Relaxed structures from a DFT study of these cases:
- (dimethylamino)trimethylsilane adsorbed on 4H-SiC(0001), with one H on each top Si atom
- the reaction Si-H* + SiMe3(NMe2) → Si-SiMe3* + HNMe2 (SiMe3(NMe2) = (dimethylamino)trimethylsilane) on 4H-SiC(0001), with one H on each top Si atom
- the reaction Si-H* + SiMe3(NMe2) → Si-NMe2* + SiHMe3 (SiMe3(NMe2) = (dimethylamino)trimethylsilane) on 4H-SiC(0001), with one H on each top Si atom

They can include metastable forms and reference structures, such as a clean host or a free molecule. Learned potentials proposed many of the starting structures, and made any amorphous part.

A slab (C53H39NSi49), relaxed in r2SCAN+rVV10 with the first 36 atoms held:
142
Lattice="10.6518 0 0 -5.3259 9.2248 0 0 0 32.5" pbc="T T F"
H 0 0 6
H 5.326 0 6
H 2.663 1.537 6
H 7.989 1.537 6
H 0 3.075 6
H 5.326 3.075 6
H -2.663 4.612 6
H 2.663 4.612 6
H 0 6.15 6
H 5.326 6.15 6
H -2.663 7.687 6
H 2.663 7.687 6
C 0 0 7.098
C 5.326 0 7.098
C 2.663 1.537 7.098
C 7.989 1.537 7.098
C 0 3.075 7.098
C 5.326 3.075 7.098
C -2.663 4.612 7.098
C 2.663 4.612 7.098
C 0 6.15 7.098
C 5.326 6.15 7.098
C -2.663 7.687 7.098
C 2.663 7.687 7.098
Si 3.551 0 7.729
Si 8.876 0 7.729
Si 0.888 1.537 7.729
Si 6.214 1.537 7.729
Si -1.775 3.075 7.729
Si 3.551 3.075 7.729
Si 0.888 4.612 7.729
Si 6.214 4.612 7.729
Si -1.775 6.15 7.729
Si 3.551 6.15 7.729
Si -4.438 7.687 7.729
Si 0.888 7.687 7.729
C 3.551 0 9.617
C 8.877 0 9.617
C 0.888 1.537 9.617
C 6.214 1.537 9.617
C -1.775 3.075 9.617
C 3.551 3.075 9.617
C 0.888 4.612 9.617
C 6.214 4.612 9.617
C -1.775 6.15 9.617
C 3.551 6.15 9.617
C -4.438 7.687 9.617
C 0.888 7.687 9.617
Si 0 0 10.246
Si 5.326 0 10.246
Si 2.663 1.537 10.246
Si 7.989 1.537 10.246
Si 0 3.075 10.246
Si 5.326 3.075 10.246
Si -2.663 4.612 10.246
Si 2.663 4.612 10.246
Si 0 6.15 10.246
Si 5.326 6.149 10.246
Si -2.663 7.687 10.246
Si 2.663 7.687 10.246
C 0 0 12.129
C 5.326 0 12.13
C 2.663 1.537 12.13
C 7.989 1.537 12.13
C 0 3.075 12.129
C 5.326 3.075 12.13
C -2.663 4.612 12.129
C 2.663 4.612 12.129
C 0 6.15 12.129
C 5.326 6.149 12.129
C -2.662 7.687 12.129
C 2.663 7.687 12.129
Si 1.776 0 12.764
Si 7.101 -0.001 12.764
Si -0.887 1.538 12.764
Si 4.439 1.537 12.765
Si 1.775 3.075 12.764
Si 7.102 3.075 12.764
Si -0.888 4.612 12.764
Si 4.439 4.612 12.764
Si -3.55 6.15 12.763
Si 1.776 6.15 12.763
Si -0.887 7.687 12.764
Si 4.439 7.687 12.763
C 1.776 -0.001 14.657
C -0.887 1.538 14.656
C 4.439 1.537 14.658
C 1.775 3.074 14.657
C 7.102 3.075 14.656
C -0.888 4.613 14.657
C 4.439 4.612 14.657
C -3.55 6.15 14.653
C 1.776 6.15 14.655
C -0.887 7.687 14.656
C 4.438 7.688 14.654
C 1.775 9.223 14.656
Si 0 0 15.272
Si 5.326 0 15.273
Si 2.663 1.537 15.274
Si 7.989 1.537 15.271
Si -0.001 3.076 15.273
Si 5.328 3.075 15.274
Si -2.664 4.613 15.277
Si 2.662 4.612 15.272
Si 0.001 6.15 15.271
Si 5.327 6.15 15.27
Si -2.663 7.685 15.273
Si 2.664 7.686 15.272
H 5.326 0 16.764
H 10.649 0.001 16.762
H 2.663 1.537 16.765
H 7.989 1.531 16.761
H -0.003 3.076 16.765
H 5.33 3.073 16.765
H 2.657 4.613 16.762
H 7.975 4.621 16.765
H 0.006 6.152 16.762
H 5.33 6.153 16.759
H -2.661 7.682 16.764
H 2.667 7.685 16.764
H 4.431 4.769 18.506
H 6.139 7.63 18.526
H 8.101 3.125 18.648
H -1.326 5.178 18.658
H 6.479 3.046 19.341
N 7.377 4.945 19.398
H -2.029 6.638 19.357
C 7.465 3.498 19.46
C -1.96 5.555 19.47
C 4.458 4.894 19.59
C 6.034 7.537 19.608
H 3.587 5.49 19.877
H 5.095 8.017 19.894
H 4.337 3.908 20.045
Si 6.026 5.746 20.144
H -3.81 8.106 20.074
H 7.9 3.135 20.406
H -1.438 5.338 20.416
C 6.111 5.683 22.018
H 6.109 4.653 22.382
H 7.017 6.165 22.392
H 5.257 6.192 22.472

A slab (C53H39NSi49), relaxed in r2SCAN+rVV10 with the first 36 atoms held:
142
Lattice="10.6518 0 0 -5.3259 9.2248 0 0 0 32.5" pbc="T T F"
H 0 0 6
H 5.326 0 6
H 2.663 1.537 6
H 7.989 1.537 6
H 0 3.075 6
H 5.326 3.075 6
H -2.663 4.612 6
H 2.663 4.612 6
H 0 6.15 6
H 5.326 6.15 6
H -2.663 7.687 6
H 2.663 7.687 6
C 0 0 7.098
C 5.326 0 7.098
C 2.663 1.537 7.098
C 7.989 1.537 7.098
C 0 3.075 7.098
C 5.326 3.075 7.098
C -2.663 4.612 7.098
C 2.663 4.612 7.098
C 0 6.15 7.098
C 5.326 6.15 7.098
C -2.663 7.687 7.098
C 2.663 7.687 7.098
Si 3.551 0 7.729
Si 8.876 0 7.729
Si 0.888 1.537 7.729
Si 6.214 1.537 7.729
Si -1.775 3.075 7.729
Si 3.551 3.075 7.729
Si 0.888 4.612 7.729
Si 6.214 4.612 7.729
Si -1.775 6.15 7.729
Si 3.551 6.15 7.729
Si -4.438 7.687 7.729
Si 0.888 7.687 7.729
C 3.551 0 9.617
C 8.877 0 9.617
C 0.888 1.537 9.617
C 6.214 1.537 9.617
C -1.775 3.075 9.617
C 3.551 3.075 9.617
C 0.888 4.612 9.617
C 6.214 4.612 9.617
C -1.775 6.15 9.617
C 3.551 6.15 9.617
C -4.438 7.687 9.617
C 0.888 7.687 9.617
Si 0 0 10.246
Si 5.326 0 10.246
Si 2.663 1.537 10.246
Si 7.989 1.537 10.246
Si 0 3.075 10.246
Si 5.326 3.075 10.246
Si -2.662 4.612 10.246
Si 2.663 4.612 10.246
Si 0 6.15 10.246
Si 5.326 6.15 10.246
Si -2.663 7.687 10.246
Si 2.663 7.687 10.246
C 0 0 12.129
C 5.326 0 12.129
C 2.663 1.537 12.129
C 7.989 1.537 12.129
C 0 3.075 12.13
C 5.326 3.075 12.129
C -2.663 4.612 12.13
C 2.663 4.612 12.129
C 0 6.15 12.13
C 5.326 6.15 12.129
C -2.663 7.687 12.129
C 2.663 7.687 12.13
Si 1.775 0 12.763
Si 7.102 0 12.764
Si -0.887 1.537 12.764
Si 4.439 1.537 12.763
Si 1.775 3.075 12.764
Si 7.101 3.075 12.763
Si -0.887 4.612 12.765
Si 4.438 4.612 12.764
Si -3.55 6.15 12.764
Si 1.776 6.149 12.765
Si -0.887 7.687 12.764
Si 4.439 7.687 12.764
C 1.775 0 14.655
C 7.101 0.001 14.656
C -0.887 1.537 14.656
C 4.439 1.537 14.655
C 1.776 3.075 14.655
C 7.101 3.075 14.655
C -0.887 4.612 14.658
C 4.439 4.612 14.656
C 1.776 6.15 14.658
C -3.551 6.15 14.656
C -0.888 7.688 14.656
C 4.439 7.687 14.655
Si 0 0 15.272
Si 5.326 0 15.272
Si 2.663 1.538 15.269
Si 7.99 1.538 15.273
Si 0.002 3.074 15.277
Si 5.326 3.075 15.272
Si -2.664 4.612 15.272
Si 2.664 4.611 15.277
Si 5.326 6.15 15.273
Si 0 6.15 15.273
Si -2.663 7.688 15.272
Si 2.664 7.688 15.272
H 0 -0.001 16.763
H 5.325 0 16.764
H 2.666 1.534 16.758
H 7.989 1.54 16.764
H 0.008 3.07 16.767
H 5.327 3.074 16.763
H 2.664 4.604 16.766
H 7.979 4.611 16.762
H -0.003 6.156 16.763
H 5.324 6.151 16.764
H -2.662 7.688 16.764
H 2.669 7.695 16.762
H -1.021 4.545 18.478
H 1.888 6.216 18.487
H 1.393 1.338 18.745
H 3.463 2.543 18.75
H -0.079 2.089 19.364
N 1.628 3.312 19.418
H 3.535 4.193 19.371
C 0.999 2.008 19.518
C 3.073 3.216 19.523
C -0.95 4.687 19.558
C 1.711 6.231 19.564
H -1.418 5.645 19.798
H 1.103 7.112 19.788
H -1.545 3.907 20.039
Si 0.829 4.684 20.13
H 2.674 6.368 20.061
H 1.172 1.519 20.491
H 3.41 2.824 20.497
C 0.854 4.63 22.007
H 0.349 3.738 22.387
H 1.876 4.622 22.393
H 0.349 5.499 22.435

A slab (C53H39NSi49), relaxed in r2SCAN+rVV10 with the first 36 atoms held:
142
Lattice="10.6518 0 0 -5.3259 9.2248 0 0 0 32.5" pbc="T T F"
H 0 0 6
H 5.326 0 6
H 2.663 1.537 6
H 7.989 1.537 6
H 0 3.075 6
H 5.326 3.075 6
H -2.663 4.612 6
H 2.663 4.612 6
H 0 6.15 6
H 5.326 6.15 6
H -2.663 7.687 6
H 2.663 7.687 6
C 0 0 7.098
C 5.326 0 7.098
C 2.663 1.537 7.098
C 7.989 1.537 7.098
C 0 3.075 7.098
C 5.326 3.075 7.098
C -2.663 4.612 7.098
C 2.663 4.612 7.098
C 0 6.15 7.098
C 5.326 6.15 7.098
C -2.663 7.687 7.098
C 2.663 7.687 7.098
Si 3.551 0 7.729
Si 8.876 0 7.729
Si 0.888 1.537 7.729
Si 6.214 1.537 7.729
Si -1.775 3.075 7.729
Si 3.551 3.075 7.729
Si 0.888 4.612 7.729
Si 6.214 4.612 7.729
Si -1.775 6.15 7.729
Si 3.551 6.15 7.729
Si -4.438 7.687 7.729
Si 0.888 7.687 7.729
C 3.551 0 9.617
C 8.877 0 9.617
C 0.888 1.537 9.617
C 6.214 1.537 9.617
C -1.775 3.075 9.617
C 3.551 3.075 9.617
C 0.888 4.612 9.617
C 6.214 4.612 9.617
C -1.775 6.15 9.617
C 3.551 6.15 9.617
C -4.438 7.687 9.617
C 0.888 7.687 9.617
Si 0 0 10.246
Si 5.326 0 10.246
Si 2.663 1.537 10.246
Si 7.989 1.538 10.246
Si 0 3.075 10.246
Si 5.326 3.075 10.246
Si -2.663 4.612 10.246
Si 2.663 4.612 10.246
Si 0 6.15 10.246
Si 5.326 6.15 10.246
Si -2.663 7.687 10.246
Si 2.663 7.687 10.246
C 0 0 12.129
C 5.326 0 12.129
C 2.663 1.537 12.129
C 7.989 1.537 12.13
C 0 3.075 12.129
C 5.327 3.074 12.129
C -2.663 4.612 12.13
C 2.663 4.612 12.129
C 0 6.15 12.129
C 5.327 6.15 12.129
C -2.662 7.687 12.13
C 2.663 7.687 12.129
Si 1.776 0 12.764
Si 7.102 0 12.764
Si -0.887 1.537 12.764
Si 4.439 1.537 12.764
Si 1.776 3.075 12.763
Si 7.101 3.075 12.765
Si -0.887 4.612 12.764
Si 4.439 4.612 12.764
Si -3.55 6.15 12.765
Si 1.776 6.15 12.763
Si -0.887 7.687 12.764
Si 4.439 7.687 12.764
C 1.776 0 14.656
C 7.101 -0.001 14.656
C -0.886 1.537 14.657
C 4.439 1.537 14.655
C 1.776 3.074 14.655
C 7.101 3.074 14.658
C -0.886 4.612 14.656
C 4.439 4.612 14.654
C -3.55 6.15 14.658
C 1.776 6.15 14.655
C -0.886 7.687 14.657
C 4.439 7.687 14.656
Si 5.327 0.001 15.273
Si 2.664 1.537 15.272
Si 7.99 1.536 15.272
Si 0.001 3.075 15.273
Si 5.324 3.075 15.277
Si -2.662 4.612 15.273
Si 2.664 4.612 15.268
Si 0.001 6.149 15.273
Si 5.325 6.149 15.276
Si -2.662 7.688 15.272
Si 2.664 7.687 15.272
Si -5.325 9.223 15.273
H 5.327 0.004 16.764
H 2.663 1.537 16.763
H 7.993 1.529 16.762
H 0.002 3.076 16.764
H 5.317 3.078 16.766
H -2.656 4.613 16.763
H 2.662 4.612 16.757
H 0.002 6.149 16.764
H 5.319 6.146 16.765
H -2.659 7.695 16.762
H 2.663 7.688 16.763
H -5.324 9.221 16.764
H 7.089 2.974 18.457
H -3.581 6.249 18.483
H 3.003 3.445 18.737
H 3.049 5.843 18.711
H 4.46 6.716 19.309
H 4.368 2.534 19.383
N 4.616 4.621 19.388
C 7.087 3.052 19.545
C 3.777 3.442 19.513
C 3.832 5.84 19.478
C -3.526 6.12 19.566
H -2.47 6.033 19.835
H 6.645 2.138 19.948
H 8.129 3.08 19.877
H -3.906 7.031 20.034
Si 6.198 4.593 20.114
H 3.263 3.382 20.486
H 3.331 5.959 20.454
C 6.111 4.578 21.989
H 5.57 3.702 22.356
H 7.109 4.556 22.433
H 5.601 5.466 22.372

A slab (C53H39NSi49), relaxed in r2SCAN+rVV10 with the first 36 atoms held:
142
Lattice="10.6518 0 0 -5.3259 9.2248 0 0 0 32.5" pbc="T T F"
H 0 0 6
H 5.326 0 6
H 2.663 1.537 6
H 7.989 1.537 6
H 0 3.075 6
H 5.326 3.075 6
H -2.663 4.612 6
H 2.663 4.612 6
H 0 6.15 6
H 5.326 6.15 6
H -2.663 7.687 6
H 2.663 7.687 6
C 0 0 7.098
C 5.326 0 7.098
C 2.663 1.537 7.098
C 7.989 1.537 7.098
C 0 3.075 7.098
C 5.326 3.075 7.098
C -2.663 4.612 7.098
C 2.663 4.612 7.098
C 0 6.15 7.098
C 5.326 6.15 7.098
C -2.663 7.687 7.098
C 2.663 7.687 7.098
Si 3.551 0 7.729
Si 8.876 0 7.729
Si 0.888 1.537 7.729
Si 6.214 1.537 7.729
Si -1.775 3.075 7.729
Si 3.551 3.075 7.729
Si 0.888 4.612 7.729
Si 6.214 4.612 7.729
Si -1.775 6.15 7.729
Si 3.551 6.15 7.729
Si -4.438 7.687 7.729
Si 0.888 7.687 7.729
C 3.551 0 9.617
C 8.877 0 9.617
C 0.888 1.537 9.617
C 6.214 1.537 9.617
C -1.775 3.075 9.617
C 3.551 3.075 9.617
C 0.888 4.612 9.617
C 6.214 4.612 9.617
C -1.775 6.15 9.617
C 3.551 6.15 9.617
C -4.438 7.687 9.617
C 0.888 7.687 9.617
Si 0 0 10.246
Si 5.326 0 10.246
Si 2.663 1.537 10.246
Si 7.989 1.537 10.246
Si 0 3.075 10.246
Si 5.326 3.075 10.246
Si -2.663 4.612 10.246
Si 2.663 4.612 10.246
Si 0 6.15 10.246
Si 5.326 6.15 10.246
Si -2.663 7.687 10.246
Si 2.663 7.687 10.246
C 0 0 12.13
C 5.326 0 12.129
C 2.663 1.537 12.129
C 7.989 1.537 12.129
C 0 3.075 12.13
C 5.326 3.075 12.129
C -2.663 4.613 12.129
C 2.663 4.612 12.129
C 0 6.15 12.13
C 5.326 6.15 12.129
C -2.663 7.687 12.129
C 2.663 7.687 12.129
Si 1.776 0 12.764
Si 7.102 0 12.764
Si -0.887 1.537 12.764
Si 4.438 1.537 12.764
Si 1.776 3.075 12.765
Si 7.102 3.075 12.763
Si -0.887 4.612 12.764
Si 4.438 4.612 12.764
Si -3.55 6.15 12.764
Si 1.776 6.149 12.764
Si -0.888 7.688 12.763
Si 4.438 7.687 12.764
C 1.775 0 14.656
C 7.102 0 14.657
C -0.887 1.537 14.657
C 4.439 1.537 14.655
C 1.776 3.075 14.657
C 7.103 3.075 14.655
C -0.887 4.613 14.656
C 4.439 4.612 14.655
C -3.55 6.15 14.657
C 1.776 6.15 14.656
C -0.888 7.688 14.655
C 4.438 7.686 14.656
Si 5.326 0 15.272
Si 2.664 1.538 15.277
Si 7.989 1.538 15.273
Si 0.001 3.075 15.272
Si 5.327 3.075 15.268
Si -2.662 4.612 15.273
Si 2.664 4.612 15.277
Si 5.326 6.149 15.273
Si 0 6.151 15.271
Si -2.663 7.688 15.273
Si 2.663 7.686 15.273
Si -5.326 9.223 15.271
H 2.667 1.54 16.766
H 7.989 1.539 16.764
H -0.003 3.076 16.762
H 5.332 3.074 16.758
H -2.663 4.61 16.764
H 2.668 4.609 16.767
H -0.004 6.158 16.761
H 5.326 6.15 16.764
H -2.662 7.689 16.764
H 2.663 7.685 16.764
H 0 9.224 16.764
H 5.323 9.217 16.762
H 0.831 1.419 18.518
H 0.847 4.78 18.502
H 4.797 1.847 18.714
H 4.837 4.247 18.711
H 3.397 0.979 19.346
N 3.241 3.074 19.406
H 3.48 5.161 19.372
C 4.028 1.857 19.496
C 4.077 4.257 19.502
C 0.736 1.577 19.594
C 0.785 4.654 19.584
H -0.328 1.684 19.821
H -0.274 4.6 19.852
H 1.086 0.673 20.099
Si 1.665 3.103 20.143
H 1.191 5.554 20.052
H 4.546 1.748 20.463
H 4.61 4.332 20.465
C 1.756 3.11 22.018
H 2.267 2.222 22.397
H 2.295 3.986 22.388
H 0.758 3.128 22.464

A slab (C53H39NSi49), relaxed in r2SCAN+rVV10 with the first 36 atoms held:
142
Lattice="10.6518 0 0 -5.3259 9.2248 0 0 0 32.5" pbc="T T F"
H 0 0 6
H 5.326 0 6
H 2.663 1.537 6
H 7.989 1.537 6
H 0 3.075 6
H 5.326 3.075 6
H -2.663 4.612 6
H 2.663 4.612 6
H 0 6.15 6
H 5.326 6.15 6
H -2.663 7.687 6
H 2.663 7.687 6
C 0 0 7.098
C 5.326 0 7.098
C 2.663 1.537 7.098
C 7.989 1.537 7.098
C 0 3.075 7.098
C 5.326 3.075 7.098
C -2.663 4.612 7.098
C 2.663 4.612 7.098
C 0 6.15 7.098
C 5.326 6.15 7.098
C -2.663 7.687 7.098
C 2.663 7.687 7.098
Si 3.551 0 7.729
Si 8.876 0 7.729
Si 0.888 1.537 7.729
Si 6.214 1.537 7.729
Si -1.775 3.075 7.729
Si 3.551 3.075 7.729
Si 0.888 4.612 7.729
Si 6.214 4.612 7.729
Si -1.775 6.15 7.729
Si 3.551 6.15 7.729
Si -4.438 7.687 7.729
Si 0.888 7.687 7.729
C 3.551 0 9.617
C 8.877 0 9.617
C 0.888 1.537 9.617
C 6.214 1.538 9.617
C -1.775 3.075 9.617
C 3.551 3.075 9.617
C 0.888 4.612 9.617
C 6.214 4.612 9.617
C -1.775 6.15 9.617
C 3.551 6.15 9.617
C -4.438 7.687 9.617
C 0.888 7.687 9.617
Si 0 0 10.246
Si 5.326 0 10.246
Si 2.663 1.537 10.246
Si 7.989 1.538 10.246
Si 0 3.075 10.246
Si 5.326 3.075 10.246
Si -2.663 4.612 10.245
Si 2.663 4.612 10.246
Si 0 6.15 10.245
Si 5.326 6.15 10.246
Si -2.663 7.687 10.246
Si 2.663 7.687 10.246
C 0 0 12.131
C 5.326 0 12.129
C 2.663 1.537 12.13
C 7.989 1.537 12.13
C 0 3.074 12.128
C 5.326 3.075 12.13
C -2.663 4.613 12.128
C 2.663 4.612 12.129
C 5.326 6.15 12.13
C 0 6.15 12.128
C -2.663 7.688 12.129
C 2.664 7.687 12.13
Si 1.775 0 12.765
Si 7.101 0 12.764
Si -0.887 1.538 12.765
Si 4.438 1.537 12.764
Si 1.775 3.075 12.764
Si 7.101 3.075 12.764
Si -0.887 4.612 12.762
Si 4.438 4.612 12.764
Si -3.55 6.15 12.764
Si 1.776 6.15 12.764
Si -0.888 7.687 12.763
Si 4.439 7.687 12.765
C 1.775 0 14.658
C 7.101 0 14.657
C -0.888 1.538 14.659
C 4.438 1.537 14.657
C 1.776 3.075 14.656
C 7.101 3.076 14.655
C -0.887 4.612 14.65
C 4.439 4.613 14.657
C -3.55 6.15 14.655
C 1.775 6.15 14.656
C -0.888 7.688 14.655
C 4.438 7.687 14.659
Si 0 0.001 15.275
Si 2.663 1.538 15.273
Si 7.987 1.539 15.272
Si 0 3.078 15.273
Si 5.327 3.075 15.272
Si -2.659 4.613 15.272
Si 2.663 4.612 15.272
Si -0.001 6.148 15.27
Si 5.328 6.149 15.274
Si -2.663 7.687 15.273
Si 2.662 7.687 15.274
Si 0 9.224 15.272
H 0 0.003 16.767
H 2.662 1.539 16.765
H 7.978 1.538 16.762
H 0.003 3.087 16.763
H 5.326 3.074 16.763
H -2.643 4.618 16.76
H 2.663 4.611 16.763
H -0.007 6.143 16.757
H 5.331 6.146 16.765
H -2.663 7.686 16.764
H 2.659 7.686 16.766
H 0 9.222 16.764
H 9.393 2.148 18.604
H 6.817 4.154 18.602
H 1.023 5.509 18.704
H -0.778 7.087 18.722
H 0.788 3.875 19.327
N -0.915 5.105 19.404
H -2.346 6.645 19.398
C 0.524 4.922 19.484
C -1.27 6.509 19.514
C 9.28 2.225 19.687
C 6.943 4.214 19.685
H 8.54 1.482 19.997
H 6.559 5.182 20.014
H -0.421 1.946 20.146
H 6.308 3.447 20.136
Si -1.933 3.933 20.196
H 0.945 5.243 20.451
H -0.968 6.954 20.477
C -1.827 4.074 22.064
H -0.806 3.914 22.42
H -2.145 5.062 22.409
H 8.187 3.335 22.556

A slab (C53H39NSi49), relaxed in r2SCAN+rVV10 with the first 36 atoms held:
142
Lattice="10.6518 0 0 -5.3259 9.2248 0 0 0 32.5" pbc="T T F"
H 0 0 6
H 5.326 0 6
H 2.663 1.537 6
H 7.989 1.537 6
H 0 3.075 6
H 5.326 3.075 6
H -2.663 4.612 6
H 2.663 4.612 6
H 0 6.15 6
H 5.326 6.15 6
H -2.663 7.687 6
H 2.663 7.687 6
C 0 0 7.098
C 5.326 0 7.098
C 2.663 1.537 7.098
C 7.989 1.537 7.098
C 0 3.075 7.098
C 5.326 3.075 7.098
C -2.663 4.612 7.098
C 2.663 4.612 7.098
C 0 6.15 7.098
C 5.326 6.15 7.098
C -2.663 7.687 7.098
C 2.663 7.687 7.098
Si 3.551 0 7.729
Si 8.876 0 7.729
Si 0.888 1.537 7.729
Si 6.214 1.537 7.729
Si -1.775 3.075 7.729
Si 3.551 3.075 7.729
Si 0.888 4.612 7.729
Si 6.214 4.612 7.729
Si -1.775 6.15 7.729
Si 3.551 6.15 7.729
Si -4.438 7.687 7.729
Si 0.888 7.687 7.729
C 3.551 0 9.616
C 8.877 0 9.617
C 0.888 1.537 9.617
C 6.214 1.537 9.617
C -1.775 3.075 9.617
C 3.551 3.075 9.617
C 0.888 4.612 9.617
C 6.214 4.612 9.617
C -1.775 6.15 9.617
C 3.551 6.15 9.617
C -4.438 7.687 9.617
C 0.888 7.687 9.617
Si 0 -0.001 10.246
Si 5.326 0 10.245
Si 2.663 1.537 10.245
Si 7.99 1.537 10.245
Si 0.001 3.075 10.246
Si 5.326 3.075 10.246
Si -2.663 4.612 10.247
Si 2.663 4.612 10.246
Si 5.326 6.15 10.246
Si 0 6.15 10.246
Si -2.662 7.687 10.246
Si 2.663 7.687 10.246
C 0 0 12.129
C 5.326 0 12.129
C 2.663 1.537 12.129
C 7.99 1.537 12.129
C 0 3.075 12.129
C 5.327 3.075 12.129
C -2.663 4.612 12.13
C 2.663 4.612 12.13
C 0 6.15 12.13
C 5.326 6.15 12.129
C -2.663 7.687 12.13
C 2.663 7.687 12.129
Si 1.776 0 12.763
Si 7.102 0 12.763
Si -0.887 1.537 12.763
Si 4.439 1.537 12.763
Si 1.775 3.074 12.764
Si 7.101 3.075 12.764
Si -0.888 4.612 12.765
Si 4.438 4.613 12.763
Si 1.776 6.15 12.764
Si -3.551 6.15 12.764
Si -0.887 7.687 12.765
Si 4.438 7.687 12.765
C 1.776 0 14.655
C 7.102 0 14.653
C -0.887 1.537 14.656
C 4.438 1.538 14.654
C 1.775 3.074 14.657
C 7.102 3.075 14.657
C -0.888 4.612 14.657
C 4.438 4.613 14.655
C -3.551 6.149 14.657
C 1.776 6.149 14.655
C -0.887 7.686 14.657
C 4.438 7.687 14.656
Si 0.001 0 15.272
Si 5.328 0.001 15.27
Si 2.664 1.536 15.273
Si 7.989 1.535 15.272
Si 0 3.074 15.273
Si 5.326 3.075 15.271
Si -2.662 4.611 15.274
Si 2.664 4.612 15.271
Si 0.002 6.15 15.274
Si 5.325 6.151 15.273
Si -2.664 7.687 15.272
Si 2.661 7.688 15.276
H 0.008 0.001 16.763
H 5.331 0.004 16.758
H 2.667 1.534 16.764
H 7.992 1.532 16.763
H -0.001 3.074 16.764
H 5.322 3.078 16.761
H -2.662 4.611 16.766
H 2.665 4.606 16.762
H 0.004 6.148 16.765
H 5.321 6.151 16.765
H -2.671 7.687 16.762
H 2.648 7.693 16.764
H 6.167 1.486 18.487
H -0.928 7.861 18.472
H 2.66 6.15 18.692
H 3.942 8.171 18.677
H 1.022 6.133 19.348
H 8.603 0.429 19.364
N 1.981 8.002 19.404
C 2.019 6.554 19.485
C -0.94 8.04 19.548
C 3.313 8.57 19.482
C 6.047 1.41 19.569
H 5.123 1.929 19.837
H -1.798 8.684 19.766
H 6.871 1.955 20.036
H -1.12 7.084 20.046
Si 0.644 8.853 20.122
H 2.419 6.187 20.444
H 3.821 8.342 20.434
C 0.697 8.803 21.996
H 6.946 0.021 22.38
H 5.187 0.131 22.434
H 0.643 7.776 22.368

A slab (C51H32Si49), relaxed in r2SCAN+rVV10 with the first 36 atoms held:
132
Lattice="10.6518 0 0 -5.3259 9.2248 0 0 0 32.5" pbc="T T F"
H 0 0 6
H 5.326 0 6
H 2.663 1.537 6
H 7.989 1.537 6
H 0 3.075 6
H 5.326 3.075 6
H -2.663 4.612 6
H 2.663 4.612 6
H 0 6.15 6
H 5.326 6.15 6
H -2.663 7.687 6
H 2.663 7.687 6
C 0 0 7.098
C 5.326 0 7.098
C 2.663 1.537 7.098
C 7.989 1.537 7.098
C 0 3.075 7.098
C 5.326 3.075 7.098
C -2.663 4.612 7.098
C 2.663 4.612 7.098
C 0 6.15 7.098
C 5.326 6.15 7.098
C -2.663 7.687 7.098
C 2.663 7.687 7.098
Si 3.551 0 7.729
Si 8.876 0 7.729
Si 0.888 1.537 7.729
Si 6.214 1.537 7.729
Si -1.775 3.075 7.729
Si 3.551 3.075 7.729
Si 0.888 4.612 7.729
Si 6.214 4.612 7.729
Si -1.775 6.15 7.729
Si 3.551 6.15 7.729
Si -4.438 7.687 7.729
Si 0.888 7.687 7.729
C 8.877 0 9.616
C 0.887 1.535 9.615
C 6.211 1.539 9.617
C -1.777 3.076 9.616
C 3.551 3.075 9.616
C 0.89 4.613 9.616
C 6.213 4.614 9.619
C -1.775 6.149 9.616
C 3.553 6.15 9.619
C 0.891 7.688 9.617
C 6.213 7.685 9.619
C -1.775 9.222 9.617
Si 5.326 0 10.245
Si 2.664 1.535 10.242
Si 7.987 1.538 10.242
Si 0 3.075 10.238
Si 5.324 3.078 10.249
Si -2.665 4.615 10.248
Si 2.666 4.613 10.248
Si 0.002 6.151 10.242
Si -2.664 7.684 10.249
Si 2.667 7.688 10.249
Si 5.325 9.222 10.248
Si 5.326 6.15 10.254
C 5.326 0 12.128
C 2.665 1.535 12.121
C 7.986 1.537 12.121
C 0 3.075 12.114
C 5.323 3.08 12.135
C -2.666 4.615 12.133
C 2.667 4.613 12.133
C 5.326 6.15 12.143
C 0.001 6.153 12.121
C -2.665 7.682 12.135
C 2.669 7.687 12.135
C 5.325 9.221 12.133
Si -0.89 1.54 12.748
Si 1.774 3.071 12.748
Si -0.884 4.613 12.748
Si 1.777 -0.001 12.758
Si 7.102 -0.001 12.761
Si 4.439 1.538 12.761
Si 7.1 3.073 12.758
Si 4.442 4.62 12.788
Si 7.093 6.149 12.788
Si 1.775 6.152 12.759
Si -0.888 7.687 12.761
Si 4.443 7.681 12.788
C 1.779 0 14.646
C -0.894 1.546 14.63
C 1.771 3.065 14.63
C 7.1 3.071 14.646
C -0.876 4.613 14.63
C 1.773 6.152 14.646
C 7.101 0 14.653
C 4.438 1.537 14.653
C 4.438 4.619 14.696
C 7.096 6.146 14.696
C -0.887 7.687 14.653
C 4.445 7.684 14.696
Si 0 3.075 15.25
Si 0.002 0.022 15.253
Si 5.326 0 15.267
Si 2.661 1.539 15.26
Si 7.992 1.538 15.26
Si 5.329 3.071 15.272
Si -2.644 4.6 15.253
Si 2.643 4.602 15.254
Si 0 6.147 15.26
Si -2.66 7.691 15.272
Si 2.659 7.687 15.273
Si 5.326 6.15 15.42
H 0.02 0.126 16.725
H 0 3.075 16.741
H -2.564 4.532 16.726
H 2.544 4.567 16.726
H 5.325 0.001 16.759
H 8.006 1.534 16.753
H 2.658 1.553 16.753
H 5.353 3.04 16.764
H -0.011 6.137 16.753
H -2.646 7.726 16.764
H 2.621 7.681 16.764
Si 5.327 6.152 17.913
H 3.876 4.14 18.418
H -2.858 5.905 18.422
H 4.302 8.408 18.422
H 6.971 4.344 18.54
H 2.938 5.634 18.539
H -4.586 8.483 18.534
C 3.918 5.189 18.708
C 6.865 5.415 18.71
C 5.195 7.852 18.708
H 4.123 5.23 19.783
H 6.725 5.57 19.785
H 5.135 7.654 19.783
